Relaxed structures from a DFT study of the asymmetric 25.9° tilt grain boundary about [111], (-9 16 -7)/(-1 1 0) in fcc Cu

They can include metastable forms and reference structures, such as a clean host or a free molecule. Learned potentials proposed many of the starting structures, and made any amorphous part.

A form of the boundary (Cu331), relaxed in r2SCAN:
331
Lattice="6.1932 0 0.0014 -2.0644 20.3581 0.015 0.0857 9.2448 30.4794" pbc="T T T"
Cu 3.097 0 0
Cu -1.062 11.437 0.042
Cu -1.094 13.973 0.182
Cu 3.143 2.533 0.252
Cu -1.085 16.513 0.371
Cu 3.16 5.056 0.455
Cu 3.138 7.598 0.618
Cu -1.051 19.043 0.598
Cu 3.097 10.122 0.736
Cu 3.042 12.649 0.834
Cu 1.057 1.222 0.859
Cu 3.037 15.2 0.989
Cu 1.105 3.743 1.1
Cu 3.071 17.727 1.189
Cu 1.079 6.275 1.271
Cu 1.052 8.808 1.421
Cu 3.094 20.261 1.438
Cu 0.998 11.316 1.495
Cu 0.965 13.874 1.618
Cu 5.222 2.444 1.706
Cu 1.004 16.427 1.821
Cu 5.225 4.942 1.904
Cu 5.183 7.491 2.076
Cu 1.02 18.936 2.052
Cu 5.159 10.013 2.22
Cu 3.121 1.128 2.301
Cu -1.095 12.539 2.279
Cu -1.082 15.104 2.434
Cu 3.183 3.642 2.574
Cu 3.118 6.158 2.713
Cu -1.022 17.627 2.654
Cu 3.104 8.695 2.877
Cu -1.041 20.165 2.887
Cu 3.068 11.211 2.962
Cu 3.029 13.788 3.055
Cu 1.103 2.343 3.193
Cu 3.095 16.342 3.268
Cu 1.09 4.821 3.387
Cu 1.023 7.389 3.534
Cu 3.096 18.806 3.46
Cu 1.017 9.894 3.706
Cu 0.981 12.421 3.669
Cu 3.122 21.399 3.719
Cu 1.001 15.043 3.846
Cu 5.256 3.506 4.091
Cu 5.158 6.017 4.117
Cu 1.077 17.503 4.191
Cu 1.01 20.042 4.299
Cu 5.152 8.594 4.38
Cu 5.141 11.136 4.464
Cu -1.092 13.693 4.467
Cu 3.164 2.226 4.658
Cu -1.009 16.238 4.723
Cu 3.12 4.723 4.885
Cu -1.034 18.71 4.914
Cu 3.046 7.257 4.956
Cu 3.078 9.817 5.13
Cu 3.074 12.384 5.116
Cu -1.008 21.271 5.197
Cu 3.082 14.984 5.279
Cu 0.987 5.93 5.574
Cu 3.063 19.919 5.6
Cu 1.119 3.404 5.738
Cu 0.99 13.609 5.747
Cu 3.132 17.442 5.771
Cu 1.016 8.431 5.931
Cu 1.038 11.131 5.907
Cu 5.277 1.97 6.242
Cu 5.174 4.624 6.328
Cu 5.079 7.012 6.318
Cu 1.149 16.016 6.449
Cu 1.002 18.627 6.412
Cu -1.032 12.383 6.648
Cu 1.035 21.066 6.604
Cu 5.252 9.822 6.668
Cu -1.054 14.813 6.699
Cu 3.313 3.225 7.017
Cu -0.893 17.28 7.033
Cu 2.847 5.869 7.118
Cu -1.255 19.746 7.121
Cu 3.261 8.396 7.16
Cu 3.21 11.117 7.242
Cu 2.905 13.604 7.226
Cu -0.837 22.092 7.73
Cu 3.35 15.941 7.849
Cu 2.646 19.697 7.898
Cu 0.572 5.814 8.023
Cu 1.312 9.851 7.964
Cu 0.597 13.655 8.045
Cu 5.729 3.352 8.292
Cu -0.493 7.999 8.3
Cu 1.683 17.491 8.502
Cu 2.08 21.843 8.719
Cu 1.947 3.916 8.811
Cu 4.436 5.545 8.812
Cu -0.25 11.397 8.803
Cu -0.06 15.783 8.84
Cu 0.319 19.941 8.844
Cu 4.162 18.216 8.944
Cu 4.06 9.734 9.034
Cu 4.43 13.884 8.994
Cu 1.874 7.874 9.059
Cu 2.187 12.31 9.115
Cu 4.188 20.67 9.771
Cu 2.133 14.767 9.897
Cu 4.061 3.416 10.116
Cu -0.008 22.144 10.076
Cu 0.06 4.718 10.23
Cu 2.233 5.901 10.167
Cu 4.147 7.57 10.198
Cu 4.152 16.167 10.208
Cu 0.015 17.795 10.204
Cu 2.174 19.229 10.222
Cu 0.013 9.127 10.282
Cu 2.095 10.308 10.337
Cu 4.191 11.835 10.375
Cu 0.148 13.322 10.369
Cu 4.102 22.827 11.239
Cu 2.106 16.978 11.293
Cu -0.006 19.968 11.344
Cu 2.067 21.446 11.271
Cu 0.084 6.872 11.371
Cu 0.078 15.544 11.393
Cu 4.164 18.456 11.415
Cu 2.057 3.877 11.457
Cu 4.213 5.428 11.481
Cu 2.132 8.199 11.528
Cu 4.196 14.053 11.49
Cu 4.192 9.695 11.579
Cu 0.086 11.188 11.561
Cu 2.163 12.596 11.567
Cu 4.102 20.676 12.531
Cu 2.122 14.821 12.64
Cu 2.062 19.204 12.644
Cu -0.01 22.096 12.625
Cu 2.09 23.561 12.647
Cu 0.034 4.656 12.707
Cu 2.113 6.068 12.728
Cu 4.182 16.267 12.676
Cu 0.044 17.732 12.657
Cu 4.214 7.534 12.768
Cu 0.092 8.987 12.793
Cu 2.152 10.422 12.823
Cu 4.218 11.886 12.84
Cu 0.073 13.361 12.807
Cu 0.059 15.543 13.945
Cu 2.108 16.994 13.884
Cu 4.138 18.481 13.893
Cu -0.021 19.932 13.87
Cu 2.061 21.38 13.865
Cu 4.143 22.825 13.882
Cu 4.174 5.361 13.996
Cu 0.071 6.812 14.003
Cu 4.176 14.093 14.002
Cu 0.034 24.266 13.958
Cu 2.154 8.249 14.054
Cu 4.23 9.699 14.082
Cu 0.093 11.155 14.075
Cu 2.135 12.63 14.057
Cu 0.021 17.733 15.149
Cu 2.057 19.194 15.141
Cu 4.117 20.663 15.13
Cu 0.046 4.634 15.236
Cu 2.111 14.813 15.236
Cu 4.17 16.277 15.179
Cu 0.007 22.099 15.166
Cu 2.102 23.539 15.195
Cu 2.12 6.087 15.278
Cu 4.215 7.527 15.307
Cu 0.105 8.963 15.343
Cu 2.164 10.432 15.331
Cu 4.201 11.893 15.324
Cu 0.051 13.349 15.293
Cu 2.086 16.996 16.416
Cu 4.129 18.471 16.397
Cu -0.008 19.928 16.39
Cu 2.067 21.377 16.418
Cu 4.188 5.36 16.514
Cu 4.163 14.083 16.527
Cu 0.046 15.533 16.47
Cu 4.151 22.815 16.469
Cu 0.048 24.265 16.476
Cu 0.079 6.801 16.59
Cu 2.161 8.246 16.607
Cu 4.242 9.694 16.602
Cu 0.083 11.145 16.579
Cu 2.114 12.632 16.588
Cu 0.004 17.74 17.632
Cu 2.07 19.205 17.649
Cu 4.148 16.265 17.665
Cu 4.129 20.639 17.679
Cu 0.008 22.092 17.704
Cu 2.109 23.558 17.744
Cu 2.132 6.065 17.826
Cu 4.232 7.53 17.848
Cu 2.159 10.422 17.829
Cu 4.178 11.895 17.815
Cu 0.04 13.359 17.797
Cu 2.1 14.806 17.832
Cu 4.188 24.97 17.766
Cu 0.12 8.95 17.942
Cu 2.058 17.031 18.905
Cu 4.135 18.438 18.911
Cu 0.029 19.932 18.893
Cu 2.089 21.427 18.944
Cu 0.025 15.573 18.982
Cu 0.009 24.198 18.992
Cu 2.165 25.749 19.015
Cu 4.227 9.658 19.129
Cu 0.058 11.17 19.057
Cu 4.143 14.082 19.079
Cu 4.138 22.754 19.102
Cu 0.119 6.799 19.233
Cu 2.155 8.18 19.201
Cu 2.115 12.649 19.179
Cu 4.074 16.304 20.104
Cu 0.03 17.791 20.098
Cu 2.126 19.318 20.136
Cu 4.208 20.499 20.191
Cu 4.161 24.908 20.243
Cu 2.048 10.397 20.25
Cu 4.207 11.831 20.268
Cu 0.07 13.459 20.264
Cu 0.075 22.056 20.274
Cu 1.989 23.725 20.305
Cu 4.229 7.482 20.396
Cu 0.16 26.21 20.357
Cu 2.089 14.859 20.575
Cu 0.033 8.956 20.701
Cu 2.034 17.316 21.357
Cu 0.162 19.892 21.439
Cu 2.347 21.752 21.414
Cu 0.059 11.41 21.529
Cu -0.209 15.742 21.478
Cu 3.902 9.685 21.628
Cu 4.282 13.843 21.633
Cu 4.471 18.229 21.67
Cu -0.214 24.081 21.661
Cu 2.275 25.71 21.661
Cu 2.142 7.783 21.754
Cu 2.539 12.135 21.97
Cu 4.715 21.628 22.173
Cu -1.507 26.274 22.18
Cu 3.625 15.972 22.427
Cu 3.65 23.812 22.45
Cu 2.909 19.775 22.508
Cu 1.576 9.929 22.574
Cu 0.872 13.685 22.623
Cu 5.058 7.534 22.742
Cu 1.316 16.022 23.246
Cu 1.012 18.509 23.231
Cu 0.961 21.23 23.312
Cu 5.476 9.88 23.351
Cu 5.114 12.347 23.439
Cu 1.375 23.757 23.354
Cu 0.909 26.401 23.455
Cu 5.276 14.813 23.773
Cu -0.939 17.243 23.823
Cu -1.031 19.804 23.805
Cu 3.186 8.56 23.869
Cu 3.072 13.611 24.023
Cu 3.22 10.999 24.06
Cu -0.952 25.003 24.144
Cu -0.858 22.614 24.154
Cu -1.055 27.656 24.23
Cu 3.206 21.195 24.541
Cu 3.183 18.495 24.566
Cu 1.089 12.184 24.702
Cu 3.232 16.017 24.725
Cu 3.102 26.222 24.735
Cu 1.158 9.707 24.873
Cu 3.235 23.696 24.898
Cu 1.14 14.642 25.194
Cu 5.23 8.355 25.275
Cu 1.144 19.809 25.343
Cu 1.147 17.242 25.357
Cu 1.175 22.37 25.516
Cu 5.255 10.916 25.559
Cu 1.101 24.903 25.588
Cu 5.23 13.388 25.749
Cu 1.057 27.4 25.815
Cu 5.313 15.933 26.006
Cu -0.92 18.49 26.008
Cu -0.931 21.032 26.093
Cu 3.211 9.584 26.174
Cu 3.145 12.123 26.281
Cu -0.937 23.609 26.355
Cu -1.035 26.12 26.381
Cu 3.221 14.583 26.626
Cu 1.099 8.227 26.753
Cu 3.241 17.205 26.803
Cu 3.204 19.732 26.766
Cu 3.199 22.237 26.938
Cu 1.126 10.82 27.012
Cu 3.132 24.805 27.085
Cu 1.126 13.284 27.204
Cu 3.119 27.283 27.279
Cu 1.192 15.838 27.418
Cu 1.154 18.415 27.511
Cu 5.262 9.461 27.585
Cu 1.117 20.932 27.595
Cu 5.243 11.999 27.819
Cu 1.104 23.468 27.759
Cu 1.038 25.984 27.898
Cu 5.303 14.523 28.039
Cu 5.317 17.087 28.193
Cu 1.101 28.498 28.171
Cu -0.938 19.613 28.253
Cu 3.201 10.69 28.42
Cu -0.962 22.135 28.396
Cu -1.003 24.684 28.569
Cu 3.217 13.199 28.651
Cu -1 27.182 28.766
Cu 3.256 15.752 28.854
Cu 1.128 9.366 29.034
Cu 3.224 18.31 28.978
Cu 3.17 20.818 29.051
Cu 3.143 23.351 29.202
Cu 1.15 11.899 29.283
Cu 3.116 25.883 29.372
Cu 1.184 14.426 29.483
Cu 1.179 16.977 29.639
Cu 3.165 28.404 29.613
Cu 1.124 19.504 29.737
Cu 5.273 10.583 29.875
Cu 1.084 22.028 29.854
Cu 1.061 24.57 30.017
Cu 5.306 13.113 30.101
Cu 1.078 27.093 30.22
Cu 5.315 15.653 30.29
Cu 5.284 18.189 30.43
